Relaxed structures from a DFT study of the gas-phase silylation RhCl(CO)2 + SiH4 → Rh(SiH3)(CO)2 + HCl

They can include metastable forms and fragments. Learned potentials proposed many of the starting structures.

An intermediate (2 C, 1 Cl, 4 H, 2 O, 1 Rh and 1 Si atoms, singlet), relaxed in ωB97X-D3(BJ):
11
pbc="F F F"
Rh 0.878 0.125 0.054
C 0.662 0.951 1.801
O 0.537 1.424 2.819
C 1.115 -0.723 -1.679
O 1.256 -1.22 -2.683
Cl 2.764 -0.991 0.836
Si -1.419 -0.105 -0.134
H -2.212 0.892 0.629
H -1.93 -0.145 -1.528
H -1.634 -1.445 0.482
H -0.018 1.237 -0.597

The reactants' complex (2 C, 1 Cl, 4 H, 2 O, 1 Rh and 1 Si atoms, singlet), relaxed in ωB97X-D3(BJ):
11
pbc="F F F"
Rh 0.412 -0.065 -0.772
C -0.318 1.645 -1.014
O -0.758 2.688 -1.126
C -0.724 -0.981 -2.127
O -1.388 -1.556 -2.836
Cl 1.356 -2.109 -0.285
Si 0.144 -0.026 1.588
H 1.246 -0.473 2.466
H -0.988 -0.979 1.663
H 1.344 0.548 0.406
H -0.326 1.31 2.037
